Relaxed surfaces of MgTi2O4 (Cmcm)

Miller indices refer to the conventional cell with roughly a = 2.9 Å, b = 9.6 Å, c = 9.9 Å. A slab's termination, or an adsorbate's site, needn't be the most stable one. Unless it was free, the lattice is the bulk crystal's, which may come from another functional.

A (130) slab (10 Mg, 40 O and 20 Ti atoms), relaxed in r2SCAN+rVV10:
70
Lattice="6.4294 0 0 0 9.8861 0 0 0 24.9065" pbc="T T F"
O 3.696 7.415 7.313
Mg 1.624 7.415 7.607
O 6.42 6.067 7.851
O 6.42 8.762 7.851
O 2.549 5.011 8.065
Ti 4.386 5.739 8.084
Ti 4.386 9.09 8.084
O 2.549 9.818 8.065
Ti 0.748 0.566 8.477
Ti 0.748 4.377 8.477
O 5.078 1.057 8.555
O 5.078 3.886 8.555
O 1.432 2.472 8.736
Mg 3.554 2.472 8.9
O 1.844 7.415 9.564
Mg 6.242 7.415 9.651
Ti 2.556 5.616 10.03
O 4.544 6.145 9.992
O 4.544 8.684 9.992
Ti 2.556 9.213 10.03
O 0.654 0.028 10.326
O 0.654 4.915 10.326
Ti 5.184 0.688 10.586
Ti 5.184 4.255 10.586
O 3.188 1.182 10.654
O 3.188 3.762 10.654
Mg 1.513 2.472 10.977
O 5.907 2.472 11.097
O 6.352 7.415 11.678
Mg 4.273 7.415 11.755
O 2.601 6.097 12.092
O 2.601 8.732 12.092
Ti 0.611 5.631 12.24
Ti 0.611 9.198 12.24
O 5.164 0 12.453
O 5.164 4.943 12.453
Ti 3.288 0.688 12.666
Ti 3.288 4.255 12.666
O 1.299 1.154 12.815
O 1.299 3.789 12.815
O 3.977 2.472 13.229
Mg 6.056 2.472 13.151
O 4.422 7.415 13.809
Mg 2.386 7.415 13.93
Ti 5.145 5.631 14.32
O 0.712 6.125 14.252
O 0.712 8.705 14.252
Ti 5.145 9.198 14.32
O 3.245 4.971 14.581
O 3.245 9.859 14.581
Ti 1.344 0.673 14.877
O 5.785 1.202 14.914
O 5.785 3.741 14.914
Ti 1.344 4.27 14.877
O 2.055 2.472 15.342
Mg 4.087 2.472 15.255
Mg 0.345 7.415 16.007
O 2.468 7.415 16.171
Ti 3.152 5.509 16.429
O 5.251 6 16.351
O 5.251 8.829 16.351
Ti 3.152 9.32 16.429
O 1.351 0.068 16.842
Ti 5.943 0.796 16.823
Ti 5.943 4.147 16.823
O 1.351 4.875 16.842
O 3.909 1.124 17.055
O 3.909 3.819 17.055
Mg 2.275 2.472 17.299
O 0.203 2.472 17.594

A (001) slab (8 Mg, 32 O and 16 Ti atoms), relaxed in r2SCAN+rVV10:
56
Lattice="2.8714 0 0 0 9.5469 0 0 0 34.4721" pbc="T T F"
O 1.436 0.37 7.446
Mg 0 8.654 7.741
O 1.436 7.317 8.324
O 0 2.609 8.772
Ti 1.436 1.311 8.995
Ti 0 6.191 9.317
O 0 0.037 9.794
O 1.436 4.846 9.807
Ti 1.436 8.174 10.418
Ti 0 3.598 10.479
O 1.436 2.185 10.956
O 0 6.885 11.171
Mg 0 1.093 12.125
O 0 4.376 12.287
O 1.436 9.174 12.295
Mg 1.436 5.868 12.381
O 1.436 2.094 13.578
O 0 6.921 13.683
Ti 1.436 8.365 14.026
Ti 0 3.474 14.073
O 1.436 4.752 14.711
O 0 9.504 14.819
Ti 1.436 1.241 15.438
Ti 0 5.929 15.475
O 0 2.623 15.948
O 1.436 7.354 15.905
O 1.436 0.319 17.244
O 0 5.092 17.228
Mg 0 8.386 17.156
Mg 1.436 3.612 17.316
O 1.436 7.396 18.524
O 0 2.581 18.567
Ti 1.436 1.156 18.997
Ti 0 6.015 19.034
O 1.436 4.73 19.653
O 0 9.526 19.761
Ti 0 3.591 20.446
Ti 1.436 8.248 20.399
O 1.436 2.147 20.789
O 0 6.867 20.894
Mg 0 1.094 22.091
O 0 4.401 22.177
O 1.436 9.149 22.185
Mg 1.436 5.866 22.348
O 1.436 2.112 23.301
O 0 6.959 23.516
Ti 1.436 8.371 23.993
Ti 0 3.4 24.054
O 0 0.073 24.665
O 1.436 4.811 24.678
Ti 1.436 1.417 25.155
Ti 0 6.084 25.478
O 1.436 7.383 25.7
O 0 2.544 26.148
Mg 1.436 3.881 26.731
O 0 5.143 27.026

A (023) slab (16 Mg, 64 O and 32 Ti atoms), relaxed in r2SCAN+rVV10:
112
Lattice="5.7428 0 0 1.4357 17.4014 0 0 0 25.5476" pbc="T T F"
O 1.433 14.294 7.635
O 2.873 16.978 7.725
O 5.741 16.976 7.727
O 2.873 2.235 7.985
O 5.742 2.238 7.983
O 2.869 5.202 8.21
O 5.744 5.203 8.212
Mg 1.437 3.518 8.544
Mg 4.306 3.524 8.539
O 2.866 7.918 8.52
O 5.747 7.918 8.52
Ti 2.849 15.25 8.515
Ti 5.763 15.247 8.52
Ti 2.872 0.582 8.656
Ti 5.742 0.59 8.656
Ti 1.436 6.47 8.729
Ti 4.306 6.479 8.741
O 2.861 10.892 8.843
O 5.752 10.893 8.84
Mg 1.433 12.503 8.755
Ti 1.435 9.395 9.009
Ti 4.307 9.362 8.984
Mg 4.309 12.303 9.151
O 2.874 13.557 9.678
O 5.74 13.559 9.689
O 1.437 16.094 9.821
O 4.307 16.062 9.767
O 1.434 1.036 10.052
O 4.309 1.034 10.051
O 2.873 3.542 10.357
O 5.742 3.542 10.358
O 1.435 6.212 10.572
O 4.307 6.225 10.578
O 1.434 8.845 10.94
O 4.306 8.89 10.925
Ti 2.843 10.335 11.042
Ti 5.768 10.336 11.042
Ti 2.874 1.654 11.306
Ti 5.742 1.65 11.311
O 4.305 11.808 11.287
O 1.433 11.755 11.393
Mg 2.876 16.237 11.401
Mg 5.74 16.236 11.399
Ti 1.436 4.412 11.513
Ti 4.307 4.411 11.516
Mg 2.869 7.413 11.505
Mg 5.744 7.412 11.505
Ti 2.808 13.173 11.542
Ti 5.799 13.178 11.566
O 1.435 14.624 12.004
O 4.299 14.575 11.997
O 2.874 0.044 12.304
O 5.743 0.056 12.32
O 1.437 2.621 12.457
O 4.307 2.618 12.467
O 2.871 5.047 12.774
O 5.744 5.049 12.774
O 1.435 7.476 13.09
O 4.308 7.479 13.081
O 2.871 10.041 13.228
O 5.74 10.053 13.243
O 2.873 12.874 13.544
O 5.751 12.923 13.551
Mg 2.87 2.685 14.043
Mg 5.745 2.683 14.043
Ti 1.436 5.685 14.035
Ti 4.307 5.686 14.031
Ti 1.5 14.325 14.006
Ti 4.251 14.321 13.982
Mg 1.431 11.262 14.146
Mg 4.31 11.262 14.149
Ti 2.873 8.447 14.237
Ti 5.741 8.443 14.242
O 2.875 15.744 14.155
O 5.745 15.69 14.26
Ti 1.464 17.163 14.506
Ti 4.282 17.162 14.506
O 4.308 1.207 14.623
O 1.438 1.252 14.608
O 1.436 3.885 14.976
O 4.308 3.872 14.969
O 2.872 6.555 15.189
O 5.742 6.555 15.191
O 1.437 9.061 15.496
O 4.305 9.063 15.496
O 2.87 11.404 15.726
O 5.743 11.436 15.78
O 1.433 13.942 15.869
O 4.31 13.939 15.859
Mg 5.741 15.195 16.397
Ti 1.437 0.702 16.539
Ti 4.308 0.735 16.564
O 1.446 16.606 16.705
O 4.298 16.605 16.707
Ti 1.436 3.627 16.819
Ti 4.309 3.618 16.806
Mg 2.874 14.995 16.793
Ti 2.872 9.507 16.892
Ti 5.742 9.514 16.892
O 2.868 2.179 17.028
O 5.749 2.179 17.027
Mg 1.434 6.579 17.004
Mg 4.308 6.572 17.008
Ti 1.458 12.248 17.033
Ti 4.287 12.251 17.028
O 2.87 4.893 17.336
O 5.746 4.894 17.337
O 2.872 7.859 17.565
O 5.742 7.862 17.562
O 1.434 10.52 17.822
O 4.309 10.522 17.821
O 2.874 13.204 17.913

A (131) slab (10 Mg, 40 O and 20 Ti atoms), relaxed in r2SCAN+rVV10 with the first 27 atoms held:
70
Lattice="6.4294 0 0 1.9236 10.1133 0 0 0 24.9836" pbc="T T F"
O 7.088 8.316 10.776
Ti 5.222 8.938 11.166
O 3.212 9.371 11.382
O 6.377 5.627 11.518
Mg 4.321 5.611 11.595
Ti 7.03 3.762 11.719
O 2.611 4.245 11.7
O 5.164 3.034 11.818
O 1.288 1.824 11.935
Ti 3.299 2.306 11.917
Mg 6.007 0.458 12.04
O 3.952 0.441 12.117
O 2.611 6.812 12.254
Ti 7.03 7.244 12.469
O 5.164 7.866 12.86
Ti 3.299 8.489 13.25
O 7.718 8.921 13.466
O 4.454 5.178 13.602
Mg 2.398 5.161 13.679
Ti 5.107 3.313 13.803
O 7.117 3.796 13.784
O 3.241 2.585 13.902
O 5.794 1.374 14.019
Ti 1.375 1.857 14.001
Mg 4.084 0.009 14.124
O 3.952 10.105 14.201
O 7.117 6.362 14.337
O 3.675 6.571 7.208
O 6.401 5.08 7.444
Mg 1.647 6.293 7.508
O 2.565 4.109 7.565
O 1.487 1.579 7.736
Ti 4.444 4.815 7.688
O 5.078 2.76 7.793
Ti 0.755 3.271 7.816
Mg 3.408 1.651 7.996
O 6.482 7.683 8.083
Ti 4.423 7.953 8.346
O 2.633 8.815 8.642
O 5.184 9.805 9.028
Ti 7.176 9.188 9.072
Mg 1.376 0.579 9.519
O 1.869 6.07 9.472
Ti 2.549 4.22 9.618
Mg 6.262 6.063 9.555
O 7.07 3.519 9.726
O 4.534 4.72 9.654
O 5.829 0.858 9.905
O 3.226 2.302 9.866
Ti 5.233 2.735 9.853
O 4.571 7.241 10.192
Ti 2.586 7.699 10.351
Ti 5.179 6.81 14.61
O 3.257 7.392 14.929
Ti 7.83 8.082 15.406
O 5.848 8.604 15.49
Ti 3.126 2.777 15.828
O 5.218 3.238 15.818
Mg 6.82 4.609 15.752
O 2.464 4.685 15.927
Ti 5.918 1.377 15.959
O 1.299 2.125 16.077
O 3.876 1.028 16.178
Mg 4.102 9.693 16.221
O 2.022 9.725 16.268
O 5.175 5.756 16.431
Ti 3.12 6.493 16.645
O 7.723 6.956 17.109
Ti 5.846 7.388 17.051
O 4.093 7.976 17.503
